Relaxed structures from a DFT study of interstitial N inside the layer in free-standing monolayer MoSi2N4

They can include metastable forms and reference structures, such as a clean host or a free molecule. Learned potentials proposed many of the starting structures, and made any amorphous part.

A slab (Mo36N145Si72, charge +2, net moment 1 μB), relaxed in r2SCAN+rVV10:
253
Lattice="17.3378 0 0 -8.6689 15.015 0 0 0 23" pbc="T T F"
N 1.542 0.784 7.866
N 15.796 0.784 7.868
Si 0 1.56 8.031
N 0 3.271 8.133
N 2.891 3.331 8.145
N 8.669 3.335 8.149
N 14.447 3.331 8.145
N 7.223 5.837 8.148
N 10.115 5.837 8.148
N 5.777 8.336 8.147
N 8.669 8.339 8.142
N 11.561 8.336 8.148
N -4.324 10.828 8.147
N 4.325 10.828 8.147
N 7.222 10.841 8.141
N 10.116 10.842 8.141
N -5.753 13.322 8.135
N -2.878 13.334 8.148
N 0 13.336 8.15
N 2.879 13.334 8.148
N 5.753 13.322 8.135
N 8.669 13.354 8.13
N 4.353 0.824 8.15
N 7.228 0.829 8.15
N 10.11 0.829 8.15
N 12.986 0.824 8.151
N 5.78 3.333 8.151
N 11.558 3.333 8.151
N -1.438 5.806 8.178
N 1.438 5.806 8.178
N 4.332 5.833 8.154
N 13.006 5.833 8.154
N -2.883 8.324 8.155
N 0 8.319 8.164
N 2.883 8.324 8.155
N -1.44 10.829 8.153
N 1.441 10.829 8.153
Si 2.906 1.659 8.587
Si 5.792 1.667 8.636
Si 8.669 1.667 8.635
Si 11.546 1.667 8.636
Si 14.432 1.659 8.587
Si 4.341 4.169 8.638
Si 7.226 4.171 8.634
Si 10.112 4.171 8.634
Si 12.997 4.169 8.638
Si -2.887 6.66 8.645
Si 2.887 6.66 8.646
Si 5.78 6.669 8.635
Si 8.669 6.67 8.631
Si 11.558 6.669 8.635
Si -4.328 9.161 8.635
Si -1.442 9.162 8.643
Si 1.442 9.162 8.643
Si 4.328 9.161 8.635
Si 7.223 9.168 8.627
Si 10.115 9.168 8.627
Si -5.766 11.655 8.627
Si -2.881 11.665 8.634
Si 0 11.668 8.637
Si 2.881 11.665 8.634
Si 5.766 11.655 8.627
Si 8.669 11.669 8.619
Si -7.191 14.159 8.562
Si -4.313 14.169 8.629
Si -1.438 14.175 8.635
Si 1.438 14.175 8.635
Si 4.313 14.169 8.629
Si 7.192 14.159 8.563
Si -1.453 4.143 8.662
Si 1.454 4.142 8.662
Si 0 6.657 8.659
N 0.001 0.998 9.724
N 2.843 1.663 10.349
N 14.495 1.663 10.35
N -7.156 14.161 10.339
N 7.157 14.161 10.339
N 5.783 1.671 10.374
N 8.669 1.671 10.375
N 11.556 1.671 10.374
N -1.443 4.175 10.406
N 1.443 4.174 10.405
N 4.33 4.173 10.377
N 7.224 4.173 10.373
N 10.114 4.173 10.373
N 13.008 4.174 10.377
N -2.888 6.676 10.385
N 0 6.669 10.398
N 2.888 6.676 10.385
N 5.779 6.673 10.375
N 8.669 6.674 10.37
N 11.559 6.673 10.375
N -4.332 9.172 10.374
N -1.443 9.173 10.382
N 1.444 9.172 10.382
N 4.332 9.172 10.374
N 7.225 9.175 10.366
N 10.113 9.176 10.366
N -5.769 11.671 10.368
N -2.886 11.676 10.373
N 0 11.676 10.377
N 2.886 11.676 10.373
N 5.769 11.671 10.368
N 8.669 11.687 10.357
N -4.324 14.182 10.37
N -1.442 14.181 10.374
N 1.442 14.181 10.373
N 4.324 14.182 10.37
N -0.001 1.874 10.604
Mo 0.001 0.022 11.587
Mo 2.905 0.001 11.604
Mo 5.787 0.004 11.616
Mo 8.669 0.002 11.618
Mo 11.551 0.004 11.616
Mo 14.433 0.001 11.604
Mo 4.335 2.501 11.61
Mo 7.226 2.507 11.618
Mo 10.112 2.507 11.618
Mo 13.003 2.501 11.61
Mo -2.898 5.024 11.633
Mo 2.899 5.023 11.633
Mo 5.781 5.007 11.619
Mo 8.669 5.008 11.617
Mo 11.557 5.007 11.619
Mo -4.337 7.511 11.623
Mo -1.446 7.513 11.634
Mo 1.446 7.513 11.634
Mo 4.337 7.511 11.623
Mo 7.226 7.509 11.615
Mo 10.112 7.509 11.615
Mo -2.889 10.011 11.621
Mo 0 10.012 11.625
Mo 2.889 10.011 11.621
Mo 5.779 10.006 11.612
Mo 8.669 10.014 11.606
Mo 11.559 10.006 11.612
Mo -7.207 12.51 11.595
Mo -4.327 12.512 11.614
Mo -1.443 12.513 11.619
Mo 1.443 12.513 11.619
Mo 4.328 12.512 11.614
Mo 7.208 12.51 11.595
Mo 1.488 2.559 11.715
Mo 15.85 2.56 11.716
Mo 0 5.02 11.653
N -5.782 11.681 12.847
N 5.782 11.681 12.847
N 8.669 11.695 12.838
N -7.225 14.188 12.829
N 7.226 14.187 12.829
N 0 1.69 12.939
N 2.913 1.664 12.883
N 5.779 1.672 12.859
N 8.669 1.672 12.861
N 11.559 1.672 12.859
N 14.425 1.664 12.883
N -1.463 4.212 12.913
N 1.463 4.211 12.913
N 4.34 4.17 12.865
N 7.225 4.174 12.862
N 10.113 4.174 12.862
N 12.998 4.17 12.865
N -2.896 6.684 12.875
N 0 6.686 12.887
N 2.896 6.684 12.875
N 5.783 6.676 12.863
N 8.669 6.677 12.86
N 11.555 6.676 12.863
N -4.338 9.18 12.862
N -1.446 9.182 12.871
N 1.447 9.182 12.871
N 4.338 9.18 12.862
N 7.228 9.181 12.855
N 10.11 9.181 12.855
N -2.89 11.681 12.862
N 0 11.682 12.865
N 2.89 11.681 12.862
N -4.331 14.185 12.854
N -1.444 14.184 12.861
N 1.444 14.184 12.861
N 4.331 14.185 12.854
Si 2.9 1.672 14.632
Si 5.785 1.673 14.603
Si 8.669 1.674 14.601
Si 11.553 1.673 14.602
Si 14.438 1.672 14.632
Si 4.341 4.177 14.609
Si 7.227 4.176 14.603
Si 10.111 4.176 14.603
Si 12.997 4.177 14.609
Si -2.894 6.685 14.618
Si 0 6.689 14.63
Si 2.894 6.685 14.618
Si 5.783 6.678 14.603
Si 8.669 6.677 14.601
Si 11.555 6.678 14.603
Si -4.338 9.182 14.603
Si -1.446 9.186 14.611
Si 1.446 9.186 14.611
Si 4.338 9.182 14.603
Si 7.226 9.179 14.596
Si 10.112 9.179 14.596
Si -5.781 11.681 14.591
Si -2.89 11.684 14.602
Si 0 11.685 14.605
Si 2.89 11.684 14.602
Si 5.782 11.681 14.591
Si 8.669 11.683 14.584
Si -7.224 14.19 14.594
Si -4.329 14.186 14.597
Si -1.443 14.186 14.602
Si 1.443 14.186 14.602
Si 4.329 14.186 14.597
Si 7.224 14.19 14.594
Si 0 1.678 14.671
Si -1.45 4.189 14.658
Si 1.45 4.189 14.658
N 1.453 0.833 15.108
N 4.343 0.835 15.093
N 7.225 0.838 15.084
N 10.113 0.838 15.084
N 12.995 0.835 15.093
N 15.885 0.833 15.108
N 2.896 3.34 15.106
N 5.782 3.34 15.087
N 8.669 3.34 15.086
N 11.556 3.34 15.087
N 14.442 3.34 15.106
N 0 3.352 15.134
N 4.338 5.844 15.09
N 7.226 5.843 15.086
N 10.112 5.843 15.086
N 13 5.844 15.09
N -1.448 5.858 15.119
N 1.448 5.858 15.119
N 5.783 8.348 15.083
N 8.669 8.347 15.081
N 11.555 8.348 15.083
N -2.894 8.353 15.093
N 0 8.357 15.1
N 2.894 8.353 15.093
N -4.34 10.853 15.079
N -1.447 10.854 15.09
N 1.447 10.854 15.09
N 4.34 10.853 15.079
N 7.228 10.853 15.069
N 10.11 10.853 15.069
N -5.784 13.354 15.059
N -2.891 13.352 15.082
N 0 13.353 15.087
N 2.891 13.352 15.082
N 5.784 13.354 15.059
N 8.669 13.357 15.059

A slab (Mo36N145Si72, charge +2, net moment 1 μB), relaxed in r2SCAN+rVV10:
253
Lattice="17.3378 0 0 -8.6689 15.015 0 0 0 23" pbc="T T F"
N 1.45 0.834 7.95
N 4.356 0.827 7.906
N 7.243 0.832 7.933
N 2.902 3.342 7.917
N 5.794 3.337 7.925
N 8.683 3.337 7.941
N 4.343 5.848 7.925
N 7.233 5.841 7.936
N 10.122 5.838 7.947
N 1.451 5.858 7.913
N 0.004 8.345 7.945
N 5.785 8.348 7.936
N 8.674 8.342 7.942
N 11.564 8.338 7.947
N 2.895 8.356 7.928
N -4.328 10.839 7.943
N -1.438 10.842 7.944
N 7.227 10.847 7.945
N 10.117 10.843 7.945
N 1.45 10.85 7.942
N 4.339 10.852 7.941
N -5.771 13.344 7.934
N -2.878 13.343 7.938
N 0.012 13.348 7.944
N 5.782 13.349 7.949
N 8.671 13.346 7.949
N 10.132 0.836 7.952
N 13.021 0.839 7.975
N 15.904 0.835 7.978
N 0.009 3.333 7.964
N 11.573 3.337 7.96
N 14.462 3.334 7.981
N -1.437 5.83 7.967
N 13.012 5.833 7.959
N -2.884 8.334 7.952
N 2.9 13.352 7.953
Si 2.913 1.666 8.379
Si 5.797 1.667 8.402
Si 8.683 1.669 8.424
Si 11.57 1.671 8.444
Si 1.46 4.188 8.382
Si 4.352 4.178 8.402
Si 7.237 4.173 8.416
Si 10.124 4.171 8.431
Si 13.013 4.17 8.45
Si -2.885 6.669 8.44
Si 0.008 6.679 8.422
Si 2.9 6.688 8.401
Si 5.789 6.679 8.414
Si 8.676 6.674 8.424
Si 11.565 6.671 8.432
Si -4.33 9.172 8.428
Si -1.441 9.176 8.428
Si 1.45 9.183 8.42
Si 4.34 9.183 8.417
Si 7.229 9.177 8.423
Si 10.118 9.174 8.426
Si -5.773 11.675 8.421
Si -2.883 11.676 8.423
Si 0.006 11.68 8.425
Si 2.895 11.682 8.427
Si 5.783 11.679 8.427
Si 8.673 11.675 8.429
Si -7.215 14.175 8.418
Si -4.323 14.178 8.411
Si -1.434 14.18 8.42
Si 1.454 14.183 8.431
Si 4.342 14.182 8.441
Si 7.226 14.176 8.431
Si 0.013 1.666 8.459
Si 14.461 1.668 8.459
Si -1.432 4.167 8.453
N 2.958 1.649 10.118
N 5.805 1.665 10.146
N 4.362 4.184 10.142
N 1.464 4.255 10.124
N 2.902 6.707 10.143
N 0.019 1.662 10.21
N 8.682 1.669 10.166
N 11.571 1.671 10.186
N 14.466 1.669 10.211
N -1.425 4.162 10.207
N 7.239 4.174 10.157
N 10.125 4.171 10.173
N 13.017 4.165 10.193
N -2.887 6.663 10.182
N 0 6.682 10.169
N 5.791 6.682 10.156
N 8.677 6.674 10.166
N 11.564 6.669 10.174
N -4.332 9.17 10.17
N -1.445 9.175 10.17
N 1.445 9.184 10.162
N 4.338 9.186 10.159
N 7.228 9.177 10.165
N 10.116 9.172 10.168
N -5.775 11.67 10.163
N -2.887 11.675 10.165
N 0.001 11.679 10.167
N 2.891 11.682 10.169
N 5.775 11.676 10.17
N 8.668 11.673 10.171
N -7.215 14.161 10.16
N -4.329 14.177 10.155
N -1.438 14.179 10.162
N 1.45 14.183 10.173
N 4.336 14.183 10.185
N 7.196 14.161 10.176
Mo 1.576 2.579 11.287
Mo 5.787 0 11.396
Mo 8.671 0.001 11.408
Mo 11.557 0 11.422
Mo 4.375 2.505 11.381
Mo 7.237 2.505 11.398
Mo 10.118 2.504 11.416
Mo 13.006 2.501 11.445
Mo -2.885 5.004 11.439
Mo 0.016 5.033 11.414
Mo 5.796 5.013 11.393
Mo 8.676 5.007 11.407
Mo 11.562 5.004 11.421
Mo 2.927 5.054 11.38
Mo -4.334 7.505 11.416
Mo -1.446 7.511 11.414
Mo 1.451 7.521 11.402
Mo 4.346 7.523 11.396
Mo 7.23 7.509 11.404
Mo 10.116 7.506 11.411
Mo -5.778 10.005 11.408
Mo -2.89 10.009 11.41
Mo 0 10.012 11.408
Mo 2.89 10.014 11.406
Mo 5.779 10.008 11.407
Mo 8.67 10.005 11.41
Mo -7.216 12.498 11.407
Mo -4.332 12.509 11.402
Mo -1.444 12.512 11.406
Mo 1.444 12.513 11.411
Mo 4.331 12.509 11.418
Mo 7.213 12.494 11.422
Mo 8.658 14.935 11.401
Mo -5.77 15.012 11.395
Mo 5.77 15.006 11.439
Mo 15.887 2.497 11.478
N 2.925 1.677 12.611
N 5.791 1.67 12.636
N 8.668 1.669 12.649
N 4.35 4.18 12.624
N 7.227 4.173 12.642
N 1.523 4.276 12.613
N 2.905 6.696 12.636
N 5.784 6.676 12.64
N 8.669 6.673 12.649
N 1.445 9.18 12.648
N 4.334 9.177 12.647
N 7.224 9.173 12.649
N -5.776 11.673 12.648
N -2.892 11.679 12.647
N -0.003 11.679 12.65
N -7.218 14.164 12.647
N -4.334 14.181 12.637
N -1.447 14.182 12.645
N 11.55 1.668 12.666
N 14.429 1.663 12.715
N -1.451 4.183 12.703
N 10.112 4.172 12.656
N 13.001 4.173 12.675
N -2.891 6.677 12.662
N 0.002 6.685 12.652
N 11.557 6.674 12.658
N -4.336 9.175 12.653
N -1.446 9.178 12.652
N 10.113 9.173 12.651
N 2.885 11.676 12.654
N 5.77 11.665 12.657
N 8.67 11.669 12.654
N 7.194 14.132 12.685
N 1.439 14.18 12.655
N 4.324 14.175 12.669
N 0.413 2.311 12.764
N -0.285 1.242 12.895
Si 2.872 1.671 14.365
Si 5.766 1.669 14.377
Si 8.65 1.668 14.391
Si 11.529 1.666 14.408
Si 1.413 4.161 14.378
Si 4.321 4.17 14.366
Si 7.211 4.171 14.383
Si 10.097 4.172 14.398
Si 12.981 4.174 14.418
Si -2.904 6.682 14.405
Si -0.011 6.678 14.398
Si 2.878 6.669 14.38
Si 5.77 6.67 14.381
Si 8.659 6.673 14.391
Si 11.547 6.676 14.4
Si -4.344 9.179 14.394
Si -1.454 9.179 14.394
Si 1.436 9.174 14.39
Si 4.323 9.167 14.389
Si 7.216 9.17 14.39
Si 10.106 9.175 14.393
Si -5.787 11.676 14.389
Si -2.899 11.68 14.389
Si -0.012 11.677 14.392
Si 2.875 11.67 14.396
Si 5.761 11.662 14.399
Si 8.658 11.672 14.395
Si -7.239 14.17 14.396
Si -4.345 14.18 14.378
Si -1.458 14.181 14.387
Si 1.426 14.177 14.397
Si 4.306 14.169 14.413
Si 14.407 1.656 14.48
Si -1.475 4.18 14.463
Si 7.185 14.164 14.451
Si -0.081 1.642 14.679
N 4.314 0.837 14.848
N 2.865 3.333 14.842
N 1.429 0.829 14.903
N 7.205 0.834 14.868
N 10.088 0.83 14.88
N 12.957 0.82 14.905
N 5.761 3.336 14.858
N 8.652 3.336 14.873
N 11.538 3.335 14.888
N 14.418 3.336 14.923
N 1.43 5.832 14.862
N 4.322 5.834 14.857
N 7.213 5.837 14.868
N 10.103 5.84 14.878
N 12.992 5.844 14.888
N -1.46 5.856 14.894
N -2.899 8.349 14.879
N -0.009 8.344 14.874
N 2.878 8.334 14.869
N 5.769 8.336 14.869
N 8.661 8.34 14.874
N 11.55 8.344 14.878
N -4.343 10.847 14.874
N -1.456 10.846 14.874
N 1.431 10.839 14.875
N 4.317 10.832 14.877
N 7.213 10.839 14.876
N 10.106 10.845 14.875
N -5.789 13.347 14.866
N -2.903 13.349 14.867
N -0.018 13.344 14.874
N 2.864 13.336 14.883
N 5.744 13.323 14.897
N 8.654 13.344 14.887
N -0.049 3.356 15.019
N 15.796 0.791 15.094

A slab (Mo36N145Si72, charge +2, net moment 3 μB), relaxed in r2SCAN+rVV10:
253
Lattice="17.3378 0 0 -8.6689 15.015 0 0 0 23" pbc="T T F"
N 1.556 0.799 7.835
N 15.782 0.799 7.836
Si 0 1.619 7.962
N 0 3.341 8.062
N 4.354 0.829 8.189
N 7.228 0.832 8.19
N 10.11 0.832 8.19
N 12.984 0.829 8.189
N 2.893 3.34 8.169
N 5.781 3.336 8.188
N 8.669 3.337 8.188
N 11.557 3.336 8.188
N 14.445 3.34 8.169
N -1.443 5.827 8.204
N 1.443 5.827 8.204
N 4.335 5.84 8.189
N 7.224 5.841 8.187
N 10.114 5.841 8.187
N 13.004 5.84 8.189
N -2.888 8.337 8.193
N 0 8.332 8.198
N 2.888 8.337 8.193
N 5.78 8.344 8.189
N 8.669 8.345 8.187
N 11.558 8.344 8.189
N -4.332 10.842 8.192
N -1.443 10.838 8.193
N 1.444 10.838 8.193
N 4.333 10.842 8.192
N 7.225 10.851 8.189
N 10.113 10.851 8.189
N -5.77 13.343 8.194
N -2.884 13.342 8.192
N 0 13.342 8.192
N 2.885 13.342 8.193
N 5.77 13.343 8.194
N 8.669 13.365 8.176
Si 2.895 1.663 8.603
Si 14.443 1.663 8.604
Si -7.214 14.203 8.623
Si 7.215 14.203 8.623
Si 5.789 1.669 8.673
Si 8.669 1.669 8.672
Si 11.549 1.669 8.673
Si -1.449 4.155 8.667
Si 1.449 4.155 8.667
Si 4.339 4.173 8.668
Si 7.226 4.173 8.669
Si 10.112 4.173 8.669
Si 12.999 4.173 8.668
Si -2.89 6.67 8.676
Si 0 6.667 8.684
Si 2.89 6.67 8.676
Si 5.781 6.675 8.67
Si 8.669 6.676 8.668
Si 11.557 6.675 8.67
Si -4.333 9.173 8.673
Si -1.444 9.171 8.677
Si 1.444 9.171 8.677
Si 4.333 9.173 8.673
Si 7.225 9.18 8.669
Si 10.113 9.18 8.669
Si -5.776 11.676 8.674
Si -2.887 11.674 8.674
Si 0 11.674 8.675
Si 2.887 11.674 8.674
Si 5.776 11.676 8.674
Si 8.669 11.689 8.668
Si -4.324 14.177 8.673
Si -1.441 14.179 8.673
Si 1.442 14.179 8.673
Si 4.325 14.177 8.674
N 0.001 1.12 9.58
N 2.838 1.656 10.377
N 5.781 1.668 10.412
N 8.669 1.67 10.414
N 11.557 1.668 10.413
N 14.5 1.656 10.377
N -1.428 4.147 10.416
N 1.429 4.147 10.416
N 4.328 4.169 10.409
N 7.223 4.172 10.411
N 10.115 4.172 10.411
N 13.01 4.169 10.409
N -2.888 6.673 10.417
N 0 6.666 10.425
N 2.889 6.673 10.417
N 5.779 6.673 10.412
N 8.669 6.675 10.41
N 11.559 6.673 10.412
N -4.334 9.174 10.415
N -1.444 9.173 10.418
N 1.444 9.173 10.418
N 4.334 9.174 10.415
N 7.225 9.178 10.411
N 10.113 9.178 10.411
N -5.775 11.676 10.415
N -2.889 11.677 10.416
N 0 11.677 10.416
N 2.889 11.677 10.416
N 5.775 11.676 10.415
N 8.669 11.689 10.409
N -7.2 14.195 10.402
N -4.332 14.183 10.416
N -1.444 14.181 10.415
N 1.445 14.181 10.415
N 4.333 14.183 10.417
N 7.2 14.195 10.402
N 0 1.708 10.666
Mo 4.33 2.497 11.641
Mo 13.008 2.497 11.641
Mo -7.215 12.512 11.649
Mo 7.215 12.512 11.649
Mo 2.892 0 11.653
Mo 5.781 0.002 11.656
Mo 8.669 0.002 11.655
Mo 11.557 0.002 11.656
Mo 14.446 0 11.654
Mo 1.478 2.528 11.735
Mo 7.223 2.505 11.653
Mo 10.115 2.505 11.653
Mo 15.86 2.528 11.736
Mo -2.889 5.009 11.655
Mo 0 5.003 11.669
Mo 2.889 5.009 11.655
Mo 5.778 5.004 11.651
Mo 8.669 5.007 11.651
Mo 11.56 5.004 11.651
Mo -4.335 7.507 11.655
Mo -1.446 7.506 11.661
Mo 1.446 7.506 11.661
Mo 4.336 7.507 11.655
Mo 7.225 7.508 11.652
Mo 10.113 7.508 11.652
Mo -5.779 10.009 11.654
Mo -2.89 10.009 11.657
Mo 0 10.009 11.658
Mo 2.89 10.009 11.657
Mo 5.78 10.009 11.654
Mo 8.669 10.013 11.65
Mo -4.332 12.512 11.657
Mo -1.445 12.513 11.656
Mo 1.445 12.513 11.656
Mo 4.333 12.512 11.657
Mo 8.669 14.98 11.739
N 2.91 1.663 12.917
N 5.776 1.671 12.892
N 8.669 1.672 12.893
N 11.562 1.671 12.892
N 14.428 1.663 12.917
N -1.456 4.195 12.929
N 1.456 4.195 12.929
N 4.334 4.166 12.891
N 7.223 4.173 12.892
N 10.115 4.173 12.892
N 13.004 4.166 12.891
N -2.892 6.674 12.899
N 0 6.674 12.906
N 2.892 6.674 12.899
N 5.781 6.672 12.893
N 8.669 6.674 12.893
N 11.557 6.672 12.893
N -4.336 9.175 12.896
N -1.445 9.176 12.899
N 1.446 9.176 12.899
N 4.336 9.175 12.896
N 7.226 9.177 12.893
N 10.112 9.177 12.893
N -5.779 11.677 12.896
N -2.889 11.678 12.897
N 0 11.679 12.897
N 2.889 11.678 12.897
N 5.779 11.677 12.896
N 8.669 11.684 12.89
N -7.209 14.164 12.92
N -4.332 14.182 12.898
N -1.444 14.182 12.896
N 1.444 14.182 12.896
N 4.333 14.182 12.898
N 7.209 14.164 12.92
N 0 1.677 12.982
Si 5.782 1.669 14.636
Si 8.669 1.67 14.635
Si 11.556 1.669 14.636
Si 4.337 4.171 14.635
Si 7.225 4.172 14.635
Si 10.113 4.172 14.635
Si 13.001 4.171 14.635
Si -2.891 6.677 14.643
Si 2.891 6.677 14.642
Si 5.781 6.673 14.635
Si 8.669 6.674 14.635
Si 11.557 6.673 14.635
Si -4.335 9.176 14.638
Si -1.445 9.178 14.641
Si 1.445 9.178 14.641
Si 4.335 9.176 14.638
Si 7.225 9.175 14.635
Si 10.113 9.175 14.635
Si -5.777 11.676 14.639
Si -2.888 11.678 14.639
Si 0 11.679 14.64
Si 2.888 11.678 14.639
Si 5.777 11.676 14.639
Si 8.669 11.677 14.635
Si -4.329 14.179 14.642
Si -1.443 14.181 14.638
Si 1.443 14.181 14.638
Si 4.329 14.179 14.642
Si 0 1.672 14.71
Si 2.897 1.666 14.665
Si 14.441 1.666 14.665
Si -1.447 4.18 14.675
Si 1.447 4.18 14.675
Si 0 6.679 14.65
Si -7.217 14.177 14.67
Si 7.218 14.177 14.67
N 4.343 0.831 15.13
N 7.225 0.835 15.116
N 10.113 0.835 15.116
N 12.995 0.831 15.13
N 2.894 3.337 15.133
N 5.78 3.337 15.115
N 8.669 3.338 15.116
N 11.558 3.337 15.115
N 14.444 3.337 15.133
N -1.446 5.85 15.138
N 1.446 5.85 15.138
N 4.336 5.838 15.116
N 7.225 5.84 15.117
N 10.113 5.84 15.117
N 13.002 5.839 15.116
N -2.891 8.344 15.121
N 0 8.347 15.124
N 2.891 8.344 15.121
N 5.781 8.342 15.117
N 8.669 8.342 15.117
N 11.558 8.342 15.117
N -4.334 10.843 15.119
N -1.444 10.845 15.121
N 1.445 10.845 15.121
N 4.334 10.843 15.119
N 7.225 10.845 15.116
N 10.113 10.845 15.116
N -5.771 13.342 15.13
N -2.886 13.346 15.12
N 0 13.347 15.12
N 2.886 13.346 15.12
N 5.772 13.342 15.131
N 8.669 13.345 15.131
N 1.454 0.83 15.158
N 15.884 0.83 15.158
N 0 3.35 15.165
